Relaxed structures: Cmc21 BaZnF4(010) on Pm-3m BaSnO3(100)

3 cells of BaZnF4(010) on 4 of BaSnO3(100), with [100] along [010]; the film is strained by −2.1% and −4.6% in the plane and +3.8% along its normal. The learned potential PET-MAD placed the film on the substrate, for up to three pairs of terminations. DFT then relaxed up to 6 Å on each side of the interface, with the rest of the substrate held and the rest of the film rigid, and the same atoms of each slab alone.

The interface (38 Ba, 72 F, 60 O, 20 Sn and 18 Zn atoms), relaxed in r2SCAN+rVV10:
208
Lattice="4.1233 0 0 0 16.4931 0 0 0 56" pbc="T T F"
O 2.059 2.06 7.294
O 2.059 6.183 7.294
O 2.059 10.307 7.294
O 2.059 14.43 7.294
Ba 0.001 -0.001 7.418
Ba 0.001 4.122 7.418
Ba 0.001 8.245 7.418
Ba 0.001 12.369 7.418
Sn 2.061 2.059 9.333
Sn 2.061 6.183 9.333
Sn 2.061 10.306 9.333
Sn 2.061 14.429 9.333
O 0 2.06 9.354
O 2.062 4.122 9.354
O 0 6.183 9.354
O 2.062 8.245 9.354
O 0 10.306 9.354
O 2.062 12.368 9.354
O 0 14.43 9.354
O 2.062 16.491 9.354
O 2.061 2.062 11.403
Ba 4.121 4.12 11.432
O 2.061 6.185 11.403
Ba 4.121 8.244 11.432
O 2.061 10.309 11.403
Ba 4.121 12.367 11.432
O 2.061 14.432 11.403
Ba 4.121 16.49 11.432
O 2.062 0 13.467
O 0 2.062 13.467
Sn 2.062 2.062 13.467
O 2.062 4.123 13.467
O 0 6.185 13.467
Sn 2.062 6.185 13.467
O 2.062 8.246 13.467
O 0 10.308 13.467
Sn 2.062 10.308 13.467
O 2.062 12.37 13.467
O 0 14.431 13.467
Sn 2.062 14.431 13.467
Ba 0 0 15.528
O 2.062 2.062 15.528
Ba 0 4.123 15.528
O 2.062 6.185 15.528
Ba 0 8.246 15.528
O 2.062 10.308 15.528
Ba 0 12.37 15.528
O 2.062 14.431 15.528
O 2.062 0 17.59
O 0 2.062 17.59
Sn 2.062 2.062 17.59
O 2.062 4.123 17.59
O 0 6.185 17.59
Sn 2.062 6.185 17.59
O 2.062 8.246 17.59
O 0 10.308 17.59
Sn 2.062 10.308 17.59
O 2.062 12.37 17.59
O 0 14.431 17.59
Sn 2.062 14.431 17.59
Ba 0 0 19.652
O 2.062 2.062 19.652
Ba 0 4.123 19.652
O 2.062 6.185 19.652
Ba 0 8.246 19.652
O 2.062 10.308 19.652
Ba 0 12.37 19.652
O 2.062 14.431 19.652
O 2.062 0.013 21.69
O 0 2.066 21.734
Sn 2.062 2.066 21.702
O 2.062 4.117 21.717
O 0 6.167 21.726
Sn 2.062 6.188 21.717
O 2.062 8.238 21.699
O 0 10.307 21.71
Sn 2.062 10.302 21.722
O 2.062 12.374 21.702
O 0.001 14.445 21.705
Sn 2.062 14.431 21.694
O 2.062 14.561 23.733
O 2.062 2.038 23.782
Ba 0 4.161 23.798
O 2.062 6.098 23.781
Ba 0.001 8.291 23.818
O 2.062 10.298 23.782
Ba 0.001 12.316 23.771
Ba 0 16.472 23.756
O 2.063 12.355 25.511
O 2.063 8.269 25.574
Sn 2.063 14.336 25.739
Sn 2.063 2.055 25.788
Sn 2.063 6.27 25.821
O 0.001 14.512 25.796
O 2.063 4.124 25.936
O 0.001 6.078 25.922
Sn 2.063 10.332 25.9
O 0.001 2.047 25.988
O 0.001 10.274 26.044
O 2.063 16.476 26.001
F 2.063 14.288 27.836
F 2.063 2.239 27.874
F 2.063 5.929 27.953
F 2.063 11.224 27.972
Ba 0.001 16.196 27.954
Ba 0.001 4.222 28.056
F 2.064 8.654 28.21
Ba 0.002 9.984 29.166
F 0.003 12.751 29.267
Zn 2.064 12.901 29.309
F 2.063 16.479 29.394
F 0.003 7.084 29.535
Zn 2.064 7.206 29.54
F 0.002 1.967 29.646
Zn 2.063 1.891 29.878
F 2.064 3.85 30.115
F 2.065 8.851 30.73
F 2.065 11.502 30.783
F 2.066 14.124 30.846
F 2.065 6.314 31.289
F 2.066 1.164 31.624
F 0.004 4.449 32.097
Zn 2.065 4.533 32.12
F 0.004 10.169 32.068
F 0.004 15.639 32.094
Zn 2.066 15.64 32.108
Zn 2.065 10.122 32.249
Ba 0.004 12.816 32.989
Ba 0.004 7.159 33.095
Ba 0.004 1.679 33.239
F 2.065 3.174 33.495
F 2.065 8.672 33.495
F 2.065 14.169 33.495
F 2.067 0.273 33.853
F 2.067 5.771 33.853
F 2.067 11.269 33.853
F 0.004 3.02 35.375
F 0.004 8.518 35.375
F 0.004 14.015 35.375
F 0.004 0.426 35.734
F 0.004 5.924 35.734
F 0.004 11.422 35.734
Ba 2.066 4.459 36.133
Ba 2.066 9.956 36.133
Ba 2.066 15.454 36.133
Zn 0.005 1.872 37.031
Zn 0.005 7.37 37.031
Zn 0.005 12.868 37.031
F 2.066 1.848 37.158
F 2.066 7.346 37.158
F 2.066 12.844 37.158
F 0.005 3.705 37.886
F 0.005 9.203 37.886
F 0.005 14.701 37.886
F 0.004 0.955 38.78
F 0.004 6.452 38.78
F 0.004 11.95 38.78
F 2.067 4.595 39.511
F 2.067 10.093 39.511
F 2.067 15.591 39.511
Zn 0.005 4.621 39.636
Zn 0.005 10.119 39.636
Zn 0.005 15.616 39.636
Ba 2.066 1.711 40.531
Ba 2.066 7.208 40.531
Ba 2.066 12.706 40.531
F 0.004 3.174 40.933
F 0.004 8.672 40.933
F 0.004 14.169 40.933
F 0.005 0.273 41.291
F 0.005 5.771 41.291
F 0.005 11.269 41.291
F 2.066 3.02 42.813
F 2.066 8.518 42.813
F 2.066 14.015 42.813
F 2.066 0.426 43.172
F 2.066 5.924 43.172
F 2.066 11.422 43.172
Ba 0.004 4.459 43.571
Ba 0.004 9.956 43.571
Ba 0.004 15.454 43.571
Zn 2.066 1.88 44.451
Zn 2.066 7.378 44.451
Zn 2.066 12.875 44.451
F 0.005 1.839 44.615
F 0.005 7.337 44.615
F 0.005 12.834 44.615
F 2.067 3.667 45.368
F 2.067 9.165 45.368
F 2.067 14.662 45.368
F 2.068 0.852 46.13
F 2.068 6.349 46.13
F 2.068 11.847 46.13
F 0.003 4.521 46.965
F 0.003 10.019 46.965
F 0.003 15.517 46.965
Zn 2.065 4.568 47.168
Zn 2.065 10.065 47.168
Zn 2.065 15.563 47.168
Ba 0.001 1.663 47.785
Ba 0.001 7.161 47.785
Ba 0.001 12.659 47.785
F 2.064 3.039 48.337
F 2.064 8.537 48.337
F 2.064 14.034 48.337
F 2.066 0.311 48.687
F 2.066 5.809 48.687
F 2.066 11.307 48.687

The strained slab of Cmc21 BaZnF4(010) alone (18 Ba, 72 F and 18 Zn atoms), relaxed in r2SCAN+rVV10:
108
Lattice="4.1233 0 0 0 16.4931 0 0 0 34.56" pbc="T T F"
F 2.069 3.08 6.942
F 2.068 8.576 6.939
F 2.069 14.073 6.94
F 2.068 0.302 7.279
F 2.068 5.8 7.283
F 2.068 11.298 7.279
Ba 0.006 4.433 7.848
Ba 0.006 9.93 7.841
Ba 0.007 15.428 7.844
Zn 2.069 1.832 8.444
Zn 2.068 7.332 8.445
Zn 2.069 12.828 8.444
F 0.007 1.785 8.643
F 0.007 7.285 8.644
F 0.007 12.78 8.642
F 2.069 3.601 9.497
F 2.069 9.103 9.493
F 2.069 14.598 9.494
F 2.069 0.915 10.235
F 2.069 6.414 10.235
F 2.069 11.912 10.236
F 0.008 4.594 11.006
F 0.008 10.09 11.009
F 0.008 15.588 11.008
Zn 2.069 4.635 11.166
Zn 2.069 10.132 11.166
Zn 2.069 15.63 11.166
Ba 0.008 1.725 12.013
Ba 0.008 7.224 12.014
Ba 0.008 12.721 12.014
F 2.069 3.178 12.441
F 2.069 8.675 12.441
F 2.069 14.173 12.441
F 2.07 0.277 12.8
F 2.07 5.775 12.8
F 2.07 11.272 12.8
F 0.008 3.024 14.322
F 0.008 8.522 14.322
F 0.008 14.019 14.322
F 0.008 0.43 14.681
F 0.008 5.928 14.681
F 0.008 11.426 14.681
Ba 2.07 4.462 15.079
Ba 2.07 9.96 15.079
Ba 2.07 15.458 15.079
Zn 0.009 1.876 15.978
Zn 0.009 7.374 15.978
Zn 0.009 12.871 15.978
F 2.07 1.852 16.105
F 2.07 7.35 16.105
F 2.07 12.848 16.105
F 0.009 3.709 16.832
F 0.009 9.207 16.832
F 0.009 14.705 16.832
F 0.008 0.958 17.727
F 0.008 6.456 17.727
F 0.008 11.954 17.727
F 2.07 4.599 18.458
F 2.07 10.097 18.458
F 2.07 15.594 18.458
Zn 0.009 4.625 18.583
Zn 0.009 10.123 18.583
Zn 0.009 15.62 18.583
Ba 2.07 1.714 19.478
Ba 2.07 7.212 19.478
Ba 2.07 12.71 19.478
F 0.008 3.178 19.88
F 0.008 8.675 19.88
F 0.008 14.173 19.88
F 0.009 0.277 20.238
F 0.009 5.775 20.238
F 0.009 11.272 20.238
F 2.07 3.024 21.76
F 2.07 8.522 21.76
F 2.07 14.019 21.76
F 2.07 0.43 22.119
F 2.07 5.928 22.119
F 2.07 11.426 22.119
Ba 0.008 4.462 22.518
Ba 0.008 9.96 22.518
Ba 0.008 15.458 22.518
Zn 2.07 1.884 23.398
Zn 2.07 7.381 23.398
Zn 2.07 12.879 23.398
F 0.009 1.843 23.561
F 0.009 7.34 23.561
F 0.009 12.838 23.561
F 2.07 3.671 24.315
F 2.07 9.168 24.315
F 2.07 14.666 24.315
F 2.071 0.855 25.076
F 2.071 6.353 25.076
F 2.071 11.851 25.076
F 0.007 4.525 25.911
F 0.007 10.023 25.911
F 0.007 15.521 25.911
Zn 2.069 4.572 26.114
Zn 2.069 10.069 26.114
Zn 2.069 15.567 26.114
Ba 0.004 1.667 26.732
Ba 0.004 7.165 26.732
Ba 0.004 12.662 26.732
F 2.068 3.043 27.283
F 2.068 8.54 27.283
F 2.068 14.038 27.283
F 2.07 0.315 27.633
F 2.07 5.813 27.633
F 2.07 11.311 27.633

The interface (38 Ba, 72 F, 60 O, 20 Sn and 18 Zn atoms), relaxed in r2SCAN+rVV10:
208
Lattice="4.1233 0 0 0 16.4931 0 0 0 56" pbc="T T F"
Sn 2.06 2.06 7.249
O 4.122 2.059 7.231
O 2.064 4.122 7.231
Sn 2.06 6.184 7.249
O 4.122 6.182 7.231
O 2.064 8.245 7.231
Sn 2.06 10.307 7.249
O 4.122 10.305 7.231
O 2.064 12.368 7.231
Sn 2.06 14.43 7.249
O 4.122 14.429 7.231
O 2.064 16.491 7.231
Ba 4.122 4.12 9.222
Ba 4.122 8.243 9.222
Ba 4.122 12.366 9.222
Ba 4.122 16.49 9.222
O 2.062 2.061 9.276
O 2.062 6.184 9.276
O 2.062 10.307 9.276
O 2.062 14.43 9.276
O 0.001 2.061 11.332
Sn 2.062 2.06 11.338
O 2.064 4.122 11.332
O 0.001 6.184 11.332
Sn 2.062 6.183 11.338
O 2.064 8.245 11.332
O 0.001 10.308 11.332
Sn 2.062 10.306 11.338
O 2.064 12.368 11.332
O 0.001 14.431 11.332
Sn 2.062 14.43 11.338
O 2.064 16.491 11.332
Ba 0 0 13.392
O 2.062 2.062 13.392
Ba 0 4.123 13.392
O 2.062 6.185 13.392
Ba 0 8.246 13.392
O 2.062 10.308 13.392
Ba 0 12.37 13.392
O 2.062 14.431 13.392
O 2.062 0 15.454
O 0 2.062 15.454
Sn 2.062 2.062 15.454
O 2.062 4.123 15.454
O 0 6.185 15.454
Sn 2.062 6.185 15.454
O 2.062 8.246 15.454
O 0 10.308 15.454
Sn 2.062 10.308 15.454
O 2.062 12.37 15.454
O 0 14.431 15.454
Sn 2.062 14.431 15.454
Ba 0 0 17.515
O 2.062 2.062 17.515
Ba 0 4.123 17.515
O 2.062 6.185 17.515
Ba 0 8.246 17.515
O 2.062 10.308 17.515
Ba 0 12.37 17.515
O 2.062 14.431 17.515
O 2.062 0 19.577
O 0 2.062 19.577
Sn 2.062 2.062 19.577
O 2.062 4.123 19.577
O 0 6.185 19.577
Sn 2.062 6.185 19.577
O 2.062 8.246 19.577
O 0 10.308 19.577
Sn 2.062 10.308 19.577
O 2.062 12.37 19.577
O 0 14.431 19.577
Sn 2.062 14.431 19.577
Ba 4.123 4.104 21.608
O 2.062 6.165 21.606
Ba 0 8.245 21.583
O 2.062 10.336 21.613
Ba 0 12.387 21.613
Ba 4.123 0.001 21.652
O 2.062 2.017 21.669
O 2.062 14.47 21.677
O 2.062 4.128 23.637
O 0 6.195 23.606
Sn 2.062 6.199 23.649
O 2.062 8.239 23.584
O 0 10.289 23.602
O 0 2.06 23.742
Sn 2.061 10.277 23.661
O 2.062 12.365 23.674
O 0 14.434 23.748
O 2.062 0.008 23.848
Sn 2.062 2.084 23.777
Sn 2.062 14.425 23.789
Ba 4.122 12.208 25.532
Ba 4.122 4.286 25.563
Ba 4.121 8.224 25.584
Ba 4.122 0.023 25.716
O 2.063 6.215 25.672
O 2.063 10.219 25.694
O 2.062 2.223 25.859
O 2.062 14.35 25.887
F 0 1.403 28.004
F 0 7.101 28.099
F 0.001 12.496 28.059
F 0 4.303 28.288
F 0.001 15.386 28.318
F 0 9.816 28.444
Ba 2.062 2.782 28.547
Ba 2.062 13.972 28.571
Ba 2.062 8.468 29.085
Zn 0 5.767 29.577
F 2.062 0.235 29.691
Zn 0 0.309 29.68
F 2.062 5.759 29.703
Zn 0.001 11.36 29.661
F 2.062 11.306 29.78
F 0.001 2.158 30.481
F 0 13.198 30.516
F 0.001 7.544 30.639
F 0.001 4.873 31.357
F 0.001 10.375 31.379
F 0.001 15.924 31.419
F 2.062 8.568 32.1
F 2.063 3.004 32.207
Zn 0.001 3.057 32.249
F 2.064 14.023 32.226
Zn 0.001 8.574 32.31
Zn 0.001 14.074 32.269
Ba 2.062 0.158 33.188
Ba 2.062 5.631 33.151
Ba 2.062 11.183 33.158
F 0 1.619 33.565
F 0 7.116 33.565
F 0 12.614 33.565
F 0.002 4.216 33.923
F 0.002 9.713 33.923
F 0.002 15.211 33.923
F 2.063 1.465 35.445
F 2.063 6.963 35.445
F 2.063 12.46 35.445
F 2.062 4.369 35.804
F 2.062 9.867 35.804
F 2.062 15.364 35.804
Ba 0.001 2.903 36.203
Ba 0.001 8.401 36.203
Ba 0.001 13.899 36.203
Zn 2.063 0.317 37.101
Zn 2.063 5.814 37.101
Zn 2.063 11.312 37.101
F 0.001 0.293 37.228
F 0.001 5.791 37.228
F 0.001 11.288 37.228
F 2.063 2.15 37.956
F 2.063 7.648 37.956
F 2.063 13.145 37.956
F 2.062 4.897 38.85
F 2.062 10.395 38.85
F 2.062 15.892 38.85
F 0.001 3.04 39.581
F 0.001 8.538 39.581
F 0.001 14.035 39.581
Zn 2.063 3.066 39.706
Zn 2.063 8.563 39.706
Zn 2.063 14.061 39.706
Ba 0.001 0.155 40.601
Ba 0.001 5.653 40.601
Ba 0.001 11.151 40.601
F 2.062 1.619 41.003
F 2.062 7.116 41.003
F 2.062 12.614 41.003
F 2.063 4.216 41.361
F 2.063 9.713 41.361
F 2.063 15.211 41.361
F 0.001 1.465 42.883
F 0.001 6.963 42.883
F 0.001 12.46 42.883
F 0.001 4.369 43.242
F 0.001 9.867 43.242
F 0.001 15.364 43.242
Ba 2.063 2.903 43.641
Ba 2.063 8.401 43.641
Ba 2.063 13.899 43.641
Zn 0.001 0.325 44.522
Zn 0.001 5.822 44.522
Zn 0.001 11.32 44.522
F 2.063 0.284 44.685
F 2.063 5.781 44.685
F 2.063 11.279 44.685
F 0.002 2.111 45.438
F 0.002 7.609 45.438
F 0.002 13.107 45.438
F 0.003 4.794 46.2
F 0.003 10.292 46.2
F 0.003 15.789 46.2
F 2.061 2.966 47.035
F 2.061 8.464 47.035
F 2.061 13.961 47.035
Zn 0 3.012 47.238
Zn 0 8.51 47.238
Zn 0 14.008 47.238
Ba 2.059 0.108 47.855
Ba 2.059 5.606 47.855
Ba 2.059 11.103 47.855
F 4.122 1.483 48.407
F 4.122 6.981 48.407
F 4.122 12.479 48.407
F 0.001 4.254 48.757
F 0.001 9.752 48.757
F 0.001 15.249 48.757
